Relaxed structures: P-3m1 MgCl2(0001) on Pm-3m KHgF3(110)

10 cells of MgCl2(0001) on 4 of KHgF3(110), with [1-100] along [1-10]; the film is strained by +1.9% and −0.2% in the plane and −0.3% along its normal. The learned potential PET-MAD placed the film on the substrate, for up to three pairs of terminations. DFT then relaxed up to 6 Å on each side of the interface, with the rest of the substrate held and the rest of the film rigid, and the same atoms of each slab alone.

The interface (80 Cl, 84 F, 28 Hg, 28 K and 40 Mg atoms), relaxed in r2SCAN+rVV10:
260
Lattice="0 6.3784 0 -18.041 0 0 0 0 57.6" pbc="T T F"
F -15.813 4.516 7.231
F -11.303 4.516 7.231
F -6.793 4.516 7.231
F -2.282 4.516 7.231
Hg -15.813 2.753 8.315
Hg -11.303 2.753 8.315
Hg -6.792 2.753 8.315
Hg -2.282 2.753 8.315
K -13.547 5.486 8.461
K -9.037 5.486 8.461
K -4.527 5.486 8.461
K -0.016 5.486 8.461
F -15.808 0.726 8.926
F -11.298 0.726 8.926
F -6.788 0.726 8.926
F -2.278 0.726 8.926
F -13.557 2.789 9.014
F -9.046 2.789 9.014
F -4.536 2.789 9.014
F -0.026 2.789 9.014
F -15.831 4.4 10.13
F -11.321 4.4 10.13
F -6.811 4.4 10.13
F -2.301 4.4 10.13
Hg -15.797 0.018 11.178
Hg -11.287 0.018 11.178
Hg -6.777 0.018 11.178
Hg -2.267 0.018 11.178
F -13.543 0.139 11.421
F -9.033 0.139 11.421
F -4.523 0.139 11.421
F -0.013 0.139 11.421
K -13.553 3.283 11.585
K -9.043 3.283 11.585
K -4.533 3.283 11.585
K -0.022 3.283 11.585
F -15.786 1.595 12.834
F -11.276 1.595 12.834
F -6.765 1.595 12.834
F -2.255 1.595 12.834
F -15.786 4.784 12.834
F -11.276 4.784 12.834
F -6.765 4.784 12.834
F -2.255 4.784 12.834
K -13.531 0 14.429
K -9.021 0 14.429
K -4.51 0 14.429
K 0 0 14.429
Hg -15.786 3.189 14.429
F -13.531 3.189 14.429
Hg -11.276 3.189 14.429
F -9.021 3.189 14.429
Hg -6.765 3.189 14.429
F -4.51 3.189 14.429
Hg -2.255 3.189 14.429
F 0 3.189 14.429
F -15.786 1.595 16.024
F -11.276 1.595 16.024
F -6.765 1.595 16.024
F -2.255 1.595 16.024
F -15.786 4.784 16.024
F -11.276 4.784 16.024
F -6.765 4.784 16.024
F -2.255 4.784 16.024
Hg -15.786 0 17.618
F -13.531 0 17.618
Hg -11.276 0 17.618
F -9.021 0 17.618
Hg -6.765 0 17.618
F -4.51 0 17.618
Hg -2.255 0 17.618
F 0 0 17.618
K -13.531 3.189 17.618
K -9.021 3.189 17.618
K -4.51 3.189 17.618
K 0 3.189 17.618
F -15.786 1.595 19.213
F -11.276 1.595 19.213
F -6.765 1.595 19.213
F -2.255 1.595 19.213
F -15.786 4.784 19.213
F -11.276 4.784 19.213
F -6.765 4.784 19.213
F -2.255 4.784 19.213
K -13.531 0 20.808
K -9.021 0 20.808
K -4.51 0 20.808
K 0 0 20.808
Hg -15.786 3.189 20.808
F -13.531 3.189 20.808
Hg -11.276 3.189 20.808
F -9.021 3.189 20.808
Hg -6.765 3.189 20.808
F -4.51 3.189 20.808
Hg -2.255 3.189 20.808
F 0 3.189 20.808
F -15.786 1.595 22.402
F -11.276 1.595 22.402
F -6.765 1.595 22.402
F -2.255 1.595 22.402
F -15.786 4.784 22.402
F -11.276 4.784 22.402
F -6.765 4.784 22.402
F -2.255 4.784 22.402
K -13.522 3.405 23.547
K -8.845 3.147 23.718
K -0.151 3.138 23.696
F -0.039 0.398 23.763
K -4.494 3.187 23.751
F -4.497 0.202 23.909
F -8.973 0.434 23.866
F -13.531 6.217 23.881
Hg -15.831 0.011 24.032
Hg -11.234 0.02 24.036
Hg -6.762 6.365 24.051
Hg -2.237 6.358 24.051
F -6.756 4.328 25.039
F -2.18 4.336 25.081
F -16.515 4.56 25.126
F -10.54 4.573 25.115
F -15.519 1.005 26.124
F -11.543 1.062 26.111
F -13.532 3.401 26.111
F -2.403 0.784 26.248
F -6.608 0.857 26.223
F -18.017 2.285 26.419
F -4.494 2.981 26.424
F -9.039 2.371 26.512
Hg -15.819 3.006 26.791
Hg -11.248 3.063 26.812
K -4.508 5.622 26.849
K -0.011 5.966 26.842
K -9.024 6.053 26.812
Hg -2.204 2.808 26.926
Hg -6.79 2.877 26.926
K -13.533 5.882 26.93
F -11.257 4.875 27.843
F -6.877 4.731 27.87
F -15.818 4.784 27.858
F -2.118 4.606 27.954
Cl -4.047 3.141 30.144
Cl -2.215 0.054 30.197
Cl -11.239 3.048 30.236
Cl -14.82 3.085 30.212
Cl -7.655 3.065 30.225
Cl -0.382 3.137 30.158
Cl -13.053 6.298 30.225
Cl -9.426 6.289 30.221
Cl -16.665 6.376 30.222
Cl -5.81 6.359 30.206
Mg -2.215 4.244 31.44
Mg -16.651 4.213 31.519
Mg -5.825 4.202 31.518
Mg -14.856 1.001 31.61
Mg -11.233 0.965 31.603
Mg -7.622 0.987 31.603
Mg -4.018 1.044 31.587
Mg -0.417 1.052 31.601
Mg -13.042 4.156 31.575
Mg -9.432 4.154 31.57
Cl -16.651 2.109 32.942
Cl -5.817 2.096 32.934
Cl -2.221 2.152 32.906
Cl -14.854 5.239 32.919
Cl -11.237 5.217 32.931
Cl -7.619 5.233 32.918
Cl -4.008 5.265 32.877
Cl -0.427 5.27 32.883
Cl -13.04 2.042 32.959
Cl -9.434 2.038 32.96
Cl -14.844 3.156 36.016
Cl -11.236 3.156 36.016
Cl -7.628 3.156 36.016
Cl -4.019 3.156 36.016
Cl -0.411 3.156 36.016
Cl -16.648 6.345 36.016
Cl -13.04 6.345 36.016
Cl -9.431 6.345 36.016
Cl -5.823 6.345 36.016
Cl -2.215 6.345 36.016
Mg -14.844 1.032 37.371
Mg -11.236 1.032 37.371
Mg -7.628 1.032 37.371
Mg -4.019 1.032 37.371
Mg -0.411 1.032 37.371
Mg -16.648 4.221 37.371
Mg -13.04 4.221 37.371
Mg -9.432 4.221 37.371
Mg -5.823 4.221 37.371
Mg -2.215 4.221 37.371
Cl -16.648 2.097 38.726
Cl -13.04 2.097 38.726
Cl -9.432 2.097 38.726
Cl -5.824 2.097 38.726
Cl -2.215 2.097 38.726
Cl -14.844 5.287 38.726
Cl -11.236 5.287 38.726
Cl -7.628 5.287 38.726
Cl -4.019 5.287 38.726
Cl -0.411 5.287 38.726
Cl -14.844 3.156 41.842
Cl -11.236 3.156 41.842
Cl -7.628 3.156 41.842
Cl -4.019 3.156 41.842
Cl -0.411 3.156 41.842
Cl -16.648 6.345 41.842
Cl -13.04 6.345 41.842
Cl -9.431 6.345 41.842
Cl -5.823 6.345 41.842
Cl -2.215 6.345 41.842
Mg -14.844 1.032 43.197
Mg -11.236 1.032 43.197
Mg -7.628 1.032 43.197
Mg -4.019 1.032 43.197
Mg -0.411 1.032 43.197
Mg -16.648 4.221 43.197
Mg -13.04 4.221 43.197
Mg -9.432 4.221 43.197
Mg -5.823 4.221 43.197
Mg -2.215 4.221 43.197
Cl -16.648 2.097 44.553
Cl -13.04 2.097 44.553
Cl -9.432 2.097 44.553
Cl -5.824 2.097 44.553
Cl -2.215 2.097 44.553
Cl -14.844 5.287 44.553
Cl -11.236 5.287 44.553
Cl -7.628 5.287 44.553
Cl -4.019 5.287 44.553
Cl -0.411 5.287 44.553
Cl -14.849 3.175 47.641
Cl -11.241 3.175 47.641
Cl -7.633 3.175 47.641
Cl -4.024 3.175 47.641
Cl -0.416 3.175 47.641
Cl -16.653 6.364 47.641
Cl -13.045 6.364 47.641
Cl -9.437 6.364 47.641
Cl -5.829 6.364 47.641
Cl -2.22 6.364 47.641
Mg -14.851 1.05 48.995
Mg -11.242 1.05 48.995
Mg -7.634 1.05 48.995
Mg -4.026 1.05 48.995
Mg -0.418 1.05 48.995
Mg -16.655 4.239 48.995
Mg -13.046 4.239 48.995
Mg -9.438 4.239 48.995
Mg -5.83 4.239 48.995
Mg -2.222 4.239 48.995
Cl -16.652 2.116 50.361
Cl -13.044 2.116 50.361
Cl -9.435 2.116 50.361
Cl -5.827 2.116 50.361
Cl -2.219 2.116 50.361
Cl -14.848 5.306 50.361
Cl -11.239 5.306 50.361
Cl -7.631 5.306 50.361
Cl -4.023 5.306 50.361
Cl -0.415 5.306 50.361

The strained slab of P-3m1 MgCl2(0001) alone (80 Cl and 40 Mg atoms), relaxed in r2SCAN+rVV10:
120
Lattice="0 6.3784 0 -18.041 0 0 0 0 33.6" pbc="T T F"
Cl -14.85 3.121 6.73
Cl -11.241 3.12 6.73
Cl -7.632 3.122 6.728
Cl -4.024 3.12 6.729
Cl -0.417 3.121 6.729
Cl -16.653 6.311 6.729
Cl -13.046 6.31 6.729
Cl -9.437 6.311 6.731
Cl -5.829 6.311 6.73
Cl -2.221 6.31 6.729
Mg -14.849 0.998 8.094
Mg -11.242 0.998 8.093
Mg -7.634 1 8.094
Mg -4.025 0.999 8.094
Mg -0.417 0.999 8.095
Mg -16.654 4.189 8.093
Mg -13.046 4.189 8.093
Mg -9.437 4.188 8.093
Mg -5.829 4.189 8.093
Mg -2.222 4.188 8.093
Cl -16.652 2.063 9.447
Cl -13.044 2.063 9.447
Cl -9.437 2.062 9.447
Cl -5.828 2.063 9.447
Cl -2.22 2.063 9.447
Cl -14.849 5.251 9.447
Cl -11.239 5.25 9.448
Cl -7.632 5.252 9.447
Cl -4.024 5.252 9.448
Cl -0.417 5.251 9.447
Cl -14.841 3.15 12.526
Cl -11.233 3.15 12.526
Cl -7.624 3.15 12.526
Cl -4.016 3.15 12.526
Cl -0.408 3.15 12.526
Cl -16.645 6.339 12.526
Cl -13.037 6.339 12.526
Cl -9.428 6.339 12.526
Cl -5.82 6.339 12.526
Cl -2.212 6.339 12.526
Mg -14.841 1.026 13.881
Mg -11.233 1.026 13.881
Mg -7.624 1.026 13.881
Mg -4.016 1.026 13.881
Mg -0.408 1.026 13.881
Mg -16.645 4.215 13.881
Mg -13.037 4.215 13.881
Mg -9.428 4.215 13.881
Mg -5.82 4.215 13.881
Mg -2.212 4.215 13.881
Cl -16.645 2.091 15.237
Cl -13.037 2.091 15.237
Cl -9.429 2.091 15.237
Cl -5.82 2.091 15.237
Cl -2.212 2.091 15.237
Cl -14.841 5.28 15.237
Cl -11.233 5.28 15.237
Cl -7.625 5.28 15.237
Cl -4.016 5.28 15.237
Cl -0.408 5.28 15.237
Cl -14.841 3.15 18.353
Cl -11.233 3.15 18.353
Cl -7.624 3.15 18.353
Cl -4.016 3.15 18.353
Cl -0.408 3.15 18.353
Cl -16.645 6.339 18.353
Cl -13.037 6.339 18.353
Cl -9.428 6.339 18.353
Cl -5.82 6.339 18.353
Cl -2.212 6.339 18.353
Mg -14.841 1.026 19.708
Mg -11.233 1.026 19.708
Mg -7.624 1.026 19.708
Mg -4.016 1.026 19.708
Mg -0.408 1.026 19.708
Mg -16.645 4.215 19.708
Mg -13.037 4.215 19.708
Mg -9.428 4.215 19.708
Mg -5.82 4.215 19.708
Mg -2.212 4.215 19.708
Cl -16.645 2.091 21.063
Cl -13.037 2.091 21.063
Cl -9.429 2.091 21.063
Cl -5.82 2.091 21.063
Cl -2.212 2.091 21.063
Cl -14.841 5.28 21.063
Cl -11.233 5.28 21.063
Cl -7.625 5.28 21.063
Cl -4.016 5.28 21.063
Cl -0.408 5.28 21.063
Cl -14.846 3.168 24.152
Cl -11.238 3.168 24.152
Cl -7.63 3.168 24.152
Cl -4.021 3.168 24.152
Cl -0.413 3.168 24.152
Cl -16.65 6.358 24.152
Cl -13.042 6.358 24.152
Cl -9.434 6.358 24.152
Cl -5.825 6.358 24.152
Cl -2.217 6.358 24.152
Mg -14.848 1.044 25.505
Mg -11.239 1.044 25.505
Mg -7.631 1.044 25.505
Mg -4.023 1.044 25.505
Mg -0.415 1.044 25.505
Mg -16.652 4.233 25.505
Mg -13.043 4.233 25.505
Mg -9.435 4.233 25.505
Mg -5.827 4.233 25.505
Mg -2.219 4.233 25.505
Cl -16.649 2.11 26.872
Cl -13.04 2.11 26.872
Cl -9.432 2.11 26.872
Cl -5.824 2.11 26.872
Cl -2.216 2.11 26.872
Cl -14.845 5.299 26.872
Cl -11.236 5.299 26.872
Cl -7.628 5.299 26.872
Cl -4.02 5.299 26.872
Cl -0.412 5.299 26.872
